Relaxed structures from a DFT study of one Al atom on free-standing monolayer 1T-TiS2 with two S vacancies, one in each face and as close as they can be

They can include metastable forms and reference structures, such as a clean host or a free molecule. Learned potentials proposed many of the starting structures, and made any amorphous part.

A slab (AlS30Ti16, net moment 3 μB), relaxed in r2SCAN+rVV10:
47
Lattice="13.645 0 0 -6.8225 11.8169 0 0 0 17" pbc="T T F"
S 10.962 2.588 6.306
S 4.391 2.547 6.36
S 7.677 2.501 6.416
S -0.844 5.433 6.447
S 2.586 5.415 6.434
S 9.327 5.408 6.41
S 7.709 8.255 6.418
S -0.863 11.343 6.431
S 0.836 2.351 6.538
S 5.987 5.428 6.46
S -2.551 8.365 6.458
S 0.844 8.361 6.452
S 4.241 8.391 6.508
S 2.608 11.27 6.484
S -4.451 11.352 6.63
Ti 2.864 1.645 7.699
Ti -1.085 1.926 7.702
Ti 9.276 1.454 7.774
Ti 0.922 4.511 7.833
Ti -2.633 4.558 7.833
Ti -0.864 7.384 7.828
Ti 6.079 1.494 7.874
Ti 4.331 4.527 7.92
Ti 7.622 4.477 7.908
Ti -4.179 7.243 7.875
Ti 2.476 7.309 7.885
Ti 5.933 7.355 7.913
Ti -5.716 9.906 7.896
Ti -2.493 10.347 7.877
Ti 0.731 10.313 7.858
Ti 3.972 10.129 8.02
S 11.309 0.522 9.103
S 6.017 9.532 9.145
S 4.239 0.534 9.242
S 2.559 3.397 9.233
S 7.707 0.485 9.29
S 9.376 3.427 9.292
S -0.923 3.487 9.348
S 5.975 3.455 9.307
S -2.527 6.4 9.331
S 0.819 6.38 9.308
S 4.241 6.417 9.344
S 7.671 6.381 9.312
S -0.871 9.334 9.307
S -4.178 9.248 9.364
S 2.437 9.291 9.396
Al 11.035 2.349 10.694

A slab (AlS30Ti16, net moment 3 μB), relaxed in r2SCAN+rVV10:
47
Lattice="13.645 0 0 -6.8225 11.8169 0 0 0 17" pbc="T T F"
S 4.392 2.536 6.797
S 7.714 8.209 6.771
S 7.727 2.475 6.911
S 11.047 2.531 6.916
S -0.868 5.424 6.906
S 2.571 5.398 6.857
S 6.003 5.399 6.878
S 9.364 5.372 6.875
S -2.555 8.358 6.888
S 0.836 8.362 6.878
S 4.233 8.414 6.914
S -0.851 11.367 6.87
S 0.775 2.337 7.006
S -4.379 11.345 6.988
S 2.587 11.311 6.951
Ti 2.77 1.675 8.105
Ti 7.903 9.92 8.206
Ti -2.449 10.299 8.237
Ti 6.054 1.529 8.318
Ti 0.892 4.488 8.3
Ti 4.334 4.506 8.317
Ti 2.486 7.291 8.276
Ti 5.918 7.334 8.274
Ti 9.405 7.265 8.3
Ti -0.848 7.375 8.275
Ti 0.749 10.323 8.296
Ti 9.308 1.464 8.378
Ti -1.046 1.876 8.382
Ti 7.682 4.431 8.384
Ti -2.632 4.575 8.353
Ti 3.963 10.167 8.46
S 6.035 9.503 9.505
S 11.255 0.445 9.6
S 2.564 3.406 9.683
S 0.833 6.406 9.735
S 4.254 6.419 9.729
S 7.658 6.419 9.728
S -0.88 9.34 9.733
S 4.237 0.503 9.753
S 7.672 0.474 9.762
S 5.96 3.456 9.753
S 9.364 3.458 9.77
S -0.876 3.565 9.817
S -2.545 6.433 9.781
S -4.201 9.335 9.825
S 2.441 9.279 9.817
Al -4.755 11.668 10.229

A slab (AlS30Ti16, net moment 3 μB), relaxed in r2SCAN+rVV10:
47
Lattice="13.645 0 0 -6.8225 11.8169 0 0 0 17" pbc="T T F"
S 4.367 2.524 6.844
S 11.012 2.53 6.837
S 7.696 8.278 6.839
S 7.681 2.487 6.911
S -0.849 5.436 6.872
S 2.609 5.42 6.877
S 5.992 5.407 6.912
S 9.34 5.394 6.858
S -2.541 8.366 6.872
S 0.863 8.379 6.899
S -0.824 11.372 6.877
S 0.826 2.371 6.953
S 4.279 8.444 7.006
S 2.629 11.304 7.004
S -4.356 11.35 6.953
Ti 2.8 1.618 8.159
Ti 9.313 1.531 8.328
Ti -1.001 1.903 8.264
Ti 0.898 4.502 8.27
Ti -2.621 4.554 8.287
Ti -4.191 7.273 8.289
Ti 2.491 7.298 8.316
Ti 5.98 7.3 8.325
Ti -0.857 7.389 8.257
Ti -5.676 10.004 8.267
Ti -2.477 10.35 8.272
Ti 0.738 10.33 8.319
Ti 6.065 1.489 8.373
Ti 7.677 4.432 8.386
Ti 4.319 4.509 8.375
Ti 3.948 10.161 8.533
S 4.216 0.518 9.683
S 11.228 0.5 9.679
S 2.554 3.397 9.682
S -2.528 6.422 9.749
S 0.823 6.391 9.735
S 7.689 6.403 9.75
S -0.879 9.338 9.738
S 6.045 9.478 9.676
S 7.671 0.491 9.773
S -0.861 3.546 9.762
S 5.98 3.456 9.775
S 9.388 3.462 9.751
S 4.258 6.404 9.771
S -4.184 9.302 9.763
S 2.422 9.278 9.872
Al 6.59 11.687 10.163

A slab (AlS30Ti16, net moment 3 μB), relaxed in r2SCAN+rVV10:
47
Lattice="13.645 0 0 -6.8225 11.8169 0 0 0 17" pbc="T T F"
Al 11.615 0.15 6.762
S 4.424 2.536 7.19
S 11.064 2.477 7.184
S 9.409 5.383 7.224
S 7.742 8.252 7.189
S -2.498 8.358 7.235
S -0.805 11.343 7.245
S 7.744 2.477 7.275
S -0.792 5.395 7.279
S 2.609 5.396 7.278
S 6.032 5.411 7.271
S 0.905 8.361 7.252
S 4.301 8.412 7.323
S 2.626 11.315 7.257
S -4.386 11.37 7.406
S 0.826 2.306 7.507
Ti 2.902 1.649 8.548
Ti -0.818 7.386 8.62
Ti -5.733 9.941 8.624
Ti -2.442 10.351 8.626
Ti 6.116 1.492 8.712
Ti 7.713 4.44 8.732
Ti -2.54 4.549 8.706
Ti 0.945 4.48 8.736
Ti 4.379 4.526 8.729
Ti -4.149 7.239 8.653
Ti 2.531 7.31 8.688
Ti 5.972 7.329 8.705
Ti 0.817 10.287 8.688
Ti 9.314 1.518 8.773
Ti -1.044 1.891 8.808
Ti 4.098 10.146 8.9
S 11.236 0.47 10.028
S 6.092 9.482 10
S 7.712 0.448 10.14
S 4.279 0.504 10.055
S 2.632 3.402 10.094
S 6.028 3.455 10.128
S 9.418 3.46 10.121
S -2.499 6.443 10.129
S 0.862 6.417 10.127
S 4.294 6.42 10.149
S 7.733 6.394 10.099
S -4.18 9.286 10.088
S -0.861 9.34 10.092
S -0.851 3.607 10.238
S 2.474 9.282 10.207
